Relaxed structures from a DFT study of cyclo[CCH2CH2CHCHCHCH2CH] adsorbed on Al/Ir-terminated IrAl(110)

They can include metastable forms and reference structures, such as a clean host or a free molecule. Learned potentials proposed many of the starting structures, and made any amorphous part.

A slab (Al32C8H10Ir32), relaxed in rev-vdW-DF2 with the first 32 atoms held:
82
Lattice="10.4141 0 0 -3.4714 9.8185 0 0 0 22.5" pbc="T T F"
Ir 0.868 1.227 6
Al 3.471 1.227 6
Ir 6.075 1.227 6
Al 8.678 1.227 6
Al 0 3.682 6
Ir 2.603 3.682 6
Al 5.207 3.682 6
Ir 7.81 3.682 6
Ir -0.868 6.136 6
Al 1.736 6.136 6
Ir 4.339 6.136 6
Al 6.943 6.136 6
Al -1.736 8.591 6
Ir 0.868 8.591 6
Al 3.471 8.591 6
Ir 6.075 8.591 6
Al 0 0 8.126
Ir 2.603 0 8.126
Al 5.207 0 8.126
Ir 7.81 0 8.126
Ir -0.868 2.455 8.126
Al 1.736 2.455 8.126
Ir 4.339 2.455 8.126
Al 6.943 2.455 8.126
Al -1.736 4.909 8.126
Ir 0.868 4.909 8.126
Al 3.471 4.909 8.126
Ir 6.075 4.909 8.126
Ir -2.603 7.364 8.126
Al 0 7.364 8.126
Ir 2.603 7.364 8.126
Al 5.207 7.364 8.126
Ir 0.831 1.243 10.227
Ir 6.07 1.218 10.186
Ir 2.589 3.713 10.217
Ir 7.792 3.683 10.22
Ir 4.385 6.101 10.238
Ir -0.87 6.151 10.207
Ir 0.87 8.594 10.19
Ir 6.112 8.571 10.211
Al 3.46 1.233 10.264
Al 8.667 1.206 10.287
Al 0.011 3.692 10.273
Al 5.193 3.668 10.297
Al 1.751 6.146 10.289
Al 6.943 6.136 10.308
Al -1.727 8.615 10.296
Al 3.476 8.583 10.262
Ir 2.628 0.03 12.296
Ir 4.326 2.414 12.288
Ir -0.822 2.466 12.342
Al -1.74 4.928 12.3
Ir 2.606 7.383 12.287
Ir 4.317 9.783 12.286
Al 6.907 2.378 12.383
Ir 0.879 4.836 12.382
Ir 7.812 7.334 12.415
Al 0.019 7.408 12.405
Al 5.165 7.385 12.423
Al 1.781 2.437 12.52
Al 3.457 4.894 12.5
Ir 6.11 4.907 12.48
Al 6.943 9.808 12.484
Al 1.739 9.808 12.599
H -0.62 2.771 14.13
C -0.335 4.934 14.066
C -1.212 3.832 14.168
C 6.478 5.823 14.527
C 7.525 6.9 14.546
C 6.674 4.404 14.599
H 0.281 6.885 14.678
H 5.495 6.166 14.877
H 7.018 7.811 14.896
C 7.968 3.707 15.049
H 5.799 3.862 14.975
H 7.744 2.631 15.137
C -0.372 6.074 15.056
C -1.708 6.7 15.519
H -1.438 7.7 15.896
H 0.169 5.72 15.957
H 8.2 4.053 16.073
H -2.092 6.15 16.396

A slab (Al32C8H10Ir32), relaxed in rev-vdW-DF2 with the first 32 atoms held:
82
Lattice="10.4141 0 0 -3.4714 9.8185 0 0 0 22.5" pbc="T T F"
Ir 0.868 1.227 6
Al 3.471 1.227 6
Ir 6.075 1.227 6
Al 8.678 1.227 6
Al 0 3.682 6
Ir 2.603 3.682 6
Al 5.207 3.682 6
Ir 7.81 3.682 6
Ir -0.868 6.136 6
Al 1.736 6.136 6
Ir 4.339 6.136 6
Al 6.943 6.136 6
Al -1.736 8.591 6
Ir 0.868 8.591 6
Al 3.471 8.591 6
Ir 6.075 8.591 6
Al 0 0 8.126
Ir 2.603 0 8.126
Al 5.207 0 8.126
Ir 7.81 0 8.126
Ir -0.868 2.455 8.126
Al 1.736 2.455 8.126
Ir 4.339 2.455 8.126
Al 6.943 2.455 8.126
Al -1.736 4.909 8.126
Ir 0.868 4.909 8.126
Al 3.471 4.909 8.126
Ir 6.075 4.909 8.126
Ir -2.603 7.364 8.126
Al 0 7.364 8.126
Ir 2.603 7.364 8.126
Al 5.207 7.364 8.126
Ir 6.081 1.215 10.192
Ir 0.814 1.257 10.235
Ir 2.567 3.704 10.213
Al 5.19 3.666 10.228
Ir 7.833 3.651 10.209
Ir 4.332 6.141 10.183
Ir 0.871 8.59 10.209
Al 3.488 8.599 10.243
Ir 6.098 8.586 10.22
Al 3.469 1.225 10.253
Al 8.676 1.22 10.31
Al 0.003 3.703 10.318
Ir -0.823 6.135 10.25
Al 1.738 6.139 10.315
Al 6.934 6.132 10.259
Al -1.741 8.583 10.306
Ir 5.998 4.853 12.221
Ir 2.586 0.056 12.272
Ir 4.334 2.471 12.255
Al 8.589 4.928 12.33
Ir 7.717 7.302 12.322
Ir 2.689 7.418 12.257
Ir 4.323 9.791 12.29
Al 1.781 2.458 12.401
Al 5.202 0.045 12.543
Al 6.894 2.409 12.451
Ir -0.893 2.562 12.46
Ir 0.863 4.883 12.488
Al 3.461 4.931 12.468
Al 0.059 7.537 12.491
Al 6.924 9.8 12.481
Al 5.207 7.342 12.551
C -0.086 6.184 13.939
C -1.565 5.988 14.15
C 1.091 3.805 14.411
C -0.097 2.872 14.481
H 1.99 3.146 14.469
C 8.942 3.297 14.51
H -2.012 6.824 14.717
H 8.278 2.533 14.934
C 8.429 4.69 14.916
H 0.108 1.915 14.979
H 7.328 4.651 14.951
H 1.663 6.843 14.992
C 0.775 6.22 15.194
C 1.242 4.806 15.581
H 2.302 4.832 15.885
H -1.634 4.827 15.961
H 0.224 6.703 16.024
H 0.677 4.416 16.447
